Relaxed surfaces of IrGe (Pnma)

Miller indices refer to the conventional cell with roughly a = 5.6 Å, b = 3.5 Å, c = 6.3 Å. A slab's termination, or an adsorbate's site, needn't be the most stable one. Unless it was free, the lattice is the bulk crystal's, which may come from another functional.

A (011) slab with CO added as an adsorbate (CGe12Ir12O), relaxed in RPBE with the first 14 atoms held:
26
Lattice="5.6312 0 0 0 7.3344 0 0 0 22.7036" pbc="T T F"
Ge 3.873 1.026 6.125
Ge 4.574 4.693 6.125
Ir 0.047 2.596 6.884
Ir 2.768 6.264 6.884
Ir 2.856 3.096 7.049
Ir 5.591 6.764 7.049
Ge 1.709 1.004 7.944
Ge 1.106 4.671 7.944
Ge 4.47 2.779 9.032
Ge 3.977 6.446 9.032
Ir 5.614 0.759 10.006
Ir 2.833 4.426 10.006
Ir 2.798 1.11 10.197
Ir 0.018 4.777 10.197
Ge 1.138 2.753 11.142
Ge 1.651 6.426 11.157
Ge 4.526 0.891 12.236
Ge 3.939 4.554 12.238
Ir 0.015 6.138 13.138
Ir 2.832 2.509 13.347
Ir 2.86 6.637 13.304
Ir 5.613 2.941 13.558
Ge 1.069 0.804 14.115
Ge 1.718 4.623 14.115
C 4.101 2.72 14.929
O 4.049 2.712 16.114

A (011) slab with CO added as an adsorbate (CGe12Ir12O), relaxed in RPBE with the first 14 atoms held:
26
Lattice="5.6312 0 0 0 7.3344 0 0 0 22.7036" pbc="T T F"
Ge 3.873 1.026 6.125
Ge 4.574 4.693 6.125
Ir 0.047 2.596 6.884
Ir 2.768 6.264 6.884
Ir 2.856 3.096 7.049
Ir 5.591 6.764 7.049
Ge 1.709 1.004 7.944
Ge 1.106 4.671 7.944
Ge 4.47 2.779 9.032
Ge 3.977 6.446 9.032
Ir 5.614 0.759 10.006
Ir 2.833 4.426 10.006
Ir 2.798 1.11 10.197
Ir 0.018 4.777 10.197
Ge 1.125 2.752 11.159
Ge 1.67 6.431 11.157
Ge 3.984 4.58 12.239
Ge 4.554 0.943 12.251
Ir 2.735 2.489 13.065
Ir 0.062 6.18 13.147
Ir 2.902 6.685 13.308
Ir 5.549 3.042 13.708
Ge 1.84 4.596 14.024
Ge 1.107 0.873 14.084
C 4.771 3.206 15.4
O 4.351 3.275 16.484
